Relaxed structures: F-43m BeSe(110) on Pn-3m Cu2O(110)

4 cells of BeSe(110) on 3 of Cu2O(110), with [1-10] along [1-11]; the film is strained by +0.7% and +0.7% in the plane and −0.1% along its normal. The learned potential PET-MAD placed the film on the substrate, for up to three pairs of terminations. DFT then relaxed up to 6 Å on each side of the interface, with the rest of the substrate held and the rest of the film rigid, and the same atoms of each slab alone.

The interface (40 Be, 96 Cu, 48 O and 40 Se atoms), relaxed in r2SCAN+rVV10:
224
Lattice="4.2398 5.996 0 -8.4796 5.996 0 0 0 56" pbc="T T F"
Cu -2.422 3.002 7.569
Cu 1.818 3.002 7.569
Cu -2.422 8.998 7.569
O -4.191 3.002 8.222
O 0.049 3.002 8.222
O -4.191 8.998 8.222
O -6.235 6.001 8.252
O -1.995 6.001 8.252
O 2.245 6.001 8.252
Cu -0.877 1.411 8.38
Cu -5.115 4.595 8.385
Cu -0.875 4.595 8.385
Cu -5.117 7.407 8.38
Cu -0.877 7.407 8.38
Cu -5.115 10.591 8.385
Cu -7.337 6.001 9.699
Cu -3.097 6.001 9.699
Cu 1.143 6.001 9.699
Cu -3.316 2.997 9.885
Cu 0.923 2.997 9.885
Cu -3.316 8.993 9.885
Cu -1 1.518 11.242
Cu -5.236 4.486 11.236
Cu -0.996 4.486 11.236
O -8.429 6.001 11.198
O -4.189 6.001 11.198
O 0.05 6.001 11.198
Cu -5.24 7.514 11.242
Cu -1 7.514 11.242
Cu -5.236 10.482 11.236
O -2.087 3.004 11.265
O -6.327 9 11.265
O -2.087 9 11.265
Cu -3.18 2.998 12.72
Cu 1.06 2.998 12.72
Cu -7.42 5.996 12.72
Cu -3.18 5.996 12.72
Cu 1.06 5.996 12.72
Cu -3.18 8.994 12.72
Cu -1.06 1.499 14.22
O -4.24 2.998 14.22
O 0 2.998 14.22
Cu -5.3 4.497 14.22
Cu -1.06 4.497 14.22
Cu 3.18 4.497 14.22
O -6.36 5.996 14.22
O -2.12 5.996 14.22
O 2.12 5.996 14.22
Cu -5.3 7.495 14.22
Cu -1.06 7.495 14.22
O -4.24 8.994 14.22
Cu -3.18 2.998 15.718
Cu 1.06 2.998 15.718
Cu -7.42 5.996 15.718
Cu -3.18 5.996 15.718
Cu 1.06 5.996 15.718
Cu -3.18 8.994 15.718
O 0 0 17.218
Cu -1.06 1.499 17.218
O -2.12 2.998 17.218
O 2.12 2.998 17.218
Cu -5.3 4.497 17.218
Cu -1.06 4.497 17.218
Cu 3.18 4.497 17.218
O -4.24 5.996 17.218
O 0 5.996 17.218
Cu -5.3 7.495 17.218
Cu -1.06 7.495 17.218
O -2.12 8.994 17.218
Cu -3.18 2.998 18.716
Cu 1.06 2.998 18.716
Cu -7.42 5.996 18.716
Cu -3.18 5.996 18.716
Cu 1.06 5.996 18.716
Cu -3.18 8.994 18.716
Cu -1.06 1.499 20.215
O -4.24 2.998 20.215
O 0 2.998 20.215
Cu -5.3 4.497 20.215
Cu -1.06 4.497 20.215
Cu 3.18 4.497 20.215
O -6.36 5.996 20.215
O -2.12 5.996 20.215
O 2.12 5.996 20.215
Cu -5.3 7.495 20.215
Cu -1.06 7.495 20.215
O -4.24 8.994 20.215
Cu -3.18 2.998 21.715
Cu 1.06 2.998 21.715
Cu -7.42 5.996 21.715
Cu -3.18 5.996 21.715
Cu 1.06 5.996 21.715
Cu -3.18 8.994 21.715
O 0 0 23.213
Cu -1.06 1.499 23.213
O -2.12 2.998 23.213
O 2.12 2.998 23.213
Cu -5.3 4.497 23.213
Cu -1.06 4.497 23.213
Cu 3.18 4.497 23.213
O -4.24 5.996 23.213
O 0 5.996 23.213
Cu -5.3 7.495 23.213
Cu -1.06 7.495 23.213
O -2.12 8.994 23.213
Cu -3.18 2.998 24.712
Cu 1.06 2.998 24.712
Cu -7.42 5.996 24.712
Cu -3.18 5.996 24.712
Cu 1.06 5.996 24.712
Cu -3.18 8.994 24.712
Cu -1.086 1.401 26.135
O -0.07 2.932 26.144
Cu -1.027 4.492 26.141
O -6.256 6.096 26.124
O -1.993 6.051 26.113
Cu -5.21 4.591 26.207
O 2.136 5.866 26.176
Cu -5.145 7.571 26.178
Cu -0.963 7.565 26.238
Cu -5.182 10.418 26.183
O -4.169 3.083 26.265
O -3.993 9.005 26.367
Cu -7.475 5.952 27.502
Cu 0.975 5.912 27.617
Cu -3.08 6.175 27.575
Cu 0.957 2.906 27.661
Cu -3.152 2.965 27.798
Cu -3.056 9.118 28.012
Cu 3.035 4.312 28.88
O 4.044 5.839 28.887
Cu -1.273 1.343 28.998
Cu -5.455 4.889 28.967
O -4.156 6.213 29.034
Cu -5.292 7.625 29.021
Cu -1.118 7.61 28.964
Cu -1.114 4.382 29.095
O -0.148 5.971 29.092
O 1.918 2.893 29.193
O -2.151 2.901 29.304
O -1.983 9.277 29.593
Cu -7.241 6.588 29.976
Cu 1.209 5.489 30.28
Cu -2.718 5.877 30.299
Be -1.539 9.28 31.046
Se -3.916 4.337 31.815
Se 2.545 4.469 31.854
Se -1.779 7.287 31.93
Se 0.368 1.489 31.952
Be 0.564 3.634 32.232
Be 2.641 6.608 32.235
Be -3.784 6.457 32.3
Se -2.845 10.43 33.643
Be -2.914 3.688 33.691
Se -0.765 4.438 33.743
Se -5.022 7.468 33.748
Be -7.117 6.628 33.779
Be -0.736 6.664 33.77
Se 1.358 7.454 33.752
Be -4.876 9.721 33.853
Se -3.932 4.452 35.543
Be -1.84 9.727 35.495
Se 0.307 1.45 35.575
Be 0.305 3.685 35.577
Se 2.416 4.456 35.572
Be -3.917 6.695 35.57
Be 2.441 6.701 35.584
Se -1.807 7.458 35.56
Be -2.871 3.701 37.375
Se -0.755 4.456 37.373
Be -7.11 6.699 37.375
Be -0.751 6.699 37.375
Se -4.994 7.454 37.373
Se 1.365 7.454 37.373
Be -4.99 9.697 37.375
Se -2.875 10.452 37.373
Se 0.305 1.458 39.194
Be 0.309 3.701 39.195
Se -3.934 4.456 39.194
Se 2.425 4.456 39.194
Be -3.93 6.699 39.195
Be 2.429 6.699 39.195
Se -1.815 7.454 39.194
Be -1.811 9.697 39.195
Be -2.871 3.701 41.015
Se -0.755 4.456 41.014
Be -7.11 6.699 41.015
Be -0.751 6.699 41.015
Se -4.994 7.454 41.014
Se 1.365 7.454 41.014
Be -4.99 9.697 41.015
Se -2.875 10.452 41.014
Se 0.305 1.458 42.834
Be 0.309 3.701 42.835
Se -3.934 4.456 42.834
Se 2.425 4.456 42.834
Be -3.93 6.699 42.835
Be 2.429 6.699 42.835
Se -1.815 7.454 42.834
Be -1.811 9.697 42.835
Be -2.866 3.7 44.63
Se -0.748 4.451 44.648
Be -7.106 6.698 44.63
Be -0.746 6.698 44.63
Se -4.988 7.449 44.648
Se 1.372 7.449 44.648
Be -4.986 9.696 44.63
Se -2.868 10.447 44.648
Se 0.302 1.461 46.456
Be 0.302 3.71 46.512
Se -3.938 4.459 46.456
Se 2.422 4.459 46.456
Be -3.938 6.708 46.512
Be 2.422 6.708 46.512
Se -1.818 7.457 46.456
Be -1.818 9.706 46.512
Be -2.565 3.49 47.833
Be -6.805 6.487 47.833
Be -0.445 6.487 47.833
Be -4.685 9.485 47.833
Se -0.692 4.413 48.375
Se -4.932 7.411 48.375
Se 1.428 7.411 48.375
Se -2.812 10.409 48.375

The strained slab of F-43m BeSe(110) alone (40 Be and 40 Se atoms), relaxed in r2SCAN+rVV10:
80
Lattice="4.2398 5.996 0 -8.4796 5.996 0 0 0 30.24" pbc="T T F"
Se 0.475 1.422 6.84
Se -3.765 4.42 6.84
Se 2.595 4.42 6.84
Se -1.645 7.418 6.84
Be 0.711 3.503 7.376
Be -3.528 6.501 7.376
Be 2.831 6.501 7.376
Be -1.409 9.499 7.376
Be -2.764 3.712 8.7
Be -7.004 6.71 8.7
Be -0.644 6.71 8.7
Be -4.884 9.708 8.7
Se -0.646 4.463 8.764
Se -4.886 7.461 8.764
Se 1.474 7.461 8.764
Se -2.766 10.459 8.764
Se 0.427 1.456 10.569
Be 0.425 3.706 10.593
Se -3.812 4.454 10.569
Se 2.547 4.454 10.569
Be -3.814 6.704 10.593
Be 2.545 6.704 10.593
Se -1.692 7.452 10.569
Be -1.695 9.702 10.593
Be -2.759 3.708 12.392
Se -0.643 4.462 12.39
Be -6.999 6.706 12.392
Be -0.639 6.706 12.392
Se -4.883 7.46 12.39
Se 1.477 7.46 12.39
Be -4.879 9.704 12.392
Se -2.763 10.458 12.39
Se 0.417 1.464 14.211
Be 0.421 3.708 14.212
Se -3.823 4.462 14.211
Se 2.537 4.462 14.211
Be -3.819 6.706 14.212
Be 2.541 6.706 14.212
Se -1.703 7.46 14.211
Be -1.699 9.704 14.212
Be -2.759 3.708 16.032
Se -0.643 4.462 16.031
Be -6.999 6.706 16.032
Be -0.639 6.706 16.032
Se -4.883 7.46 16.031
Se 1.477 7.46 16.031
Be -4.879 9.704 16.032
Se -2.763 10.458 16.031
Se 0.417 1.464 17.851
Be 0.421 3.708 17.852
Se -3.823 4.462 17.851
Se 2.537 4.462 17.851
Be -3.819 6.706 17.852
Be 2.541 6.706 17.852
Se -1.703 7.46 17.851
Be -1.699 9.704 17.852
Be -2.754 3.707 19.647
Be -6.994 6.705 19.647
Be -0.634 6.705 19.647
Be -4.874 9.702 19.647
Se -0.637 4.457 19.665
Se -4.876 7.455 19.665
Se 1.483 7.455 19.665
Se -2.756 10.453 19.665
Se 0.413 1.468 21.473
Be 0.414 3.717 21.529
Se -3.827 4.466 21.473
Se 2.533 4.466 21.473
Be -3.826 6.715 21.529
Be 2.534 6.715 21.529
Se -1.707 7.464 21.473
Be -1.706 9.713 21.529
Be -2.453 3.496 22.85
Be -6.693 6.494 22.85
Be -0.333 6.494 22.85
Be -4.573 9.492 22.85
Se -0.58 4.42 23.393
Se -4.82 7.418 23.393
Se 1.54 7.418 23.393
Se -2.7 10.416 23.393
